Relaxed surfaces of CsN6Hf2Sc3 (P-3m1)

Miller indices refer to the conventional cell with roughly a = 3.3 Å, c = 17.3 Å. A slab's termination, or an adsorbate's site, needn't be the most stable one. Unless it was free, the lattice is the bulk crystal's, which may come from another functional.

A (0001) slab (2 Cs, 4 Hf, 12 N and 6 Sc atoms), relaxed in r2SCAN with the first 14 atoms held:
24
Lattice="3.2491 0 0 0 5.6276 0 0 0 33.8082" pbc="T T F"
N 0 0 13.054
N 1.625 2.814 13.054
Sc 0 1.876 14.328
Sc 1.625 4.69 14.328
N 1.625 0.938 15.617
N 0 3.752 15.617
Sc 0 0 16.904
Sc 1.625 2.814 16.904
N 0 1.876 18.191
N 1.625 4.69 18.191
Sc 1.625 0.938 19.48
Sc 0 3.752 19.48
N 0 0 20.754
N 1.625 2.814 20.754
Cs 0 0.11 8.467
N 0 1.853 10.694
N 1.625 4.715 10.652
Hf 0 3.74 11.583
Hf 1.625 0.953 11.665
Hf 0 1.861 22.144
Hf 1.625 4.701 22.225
N 1.625 0.961 23.114
N 0 3.727 23.157
Cs 1.625 2.703 25.341

A (0001) slab (1 Cs, 2 Hf, 6 N and 3 Sc atoms), relaxed in r2SCAN with the first 5 atoms held:
12
Lattice="3.2491 0 0 -1.6245 2.8138 0 0 0 31.3322" pbc="T T F"
N 1.625 0.938 13.141
Sc 0 0 14.428
N 0 1.876 15.715
Sc 1.625 0.938 17.004
N 0 0 18.278
N 0 1.876 8.304
Hf 1.625 0.938 9.089
N 0 0 10.63
Sc 0 1.876 11.798
Hf 0 1.876 19.654
N 1.625 0.938 20.689
Cs 0 0 22.914
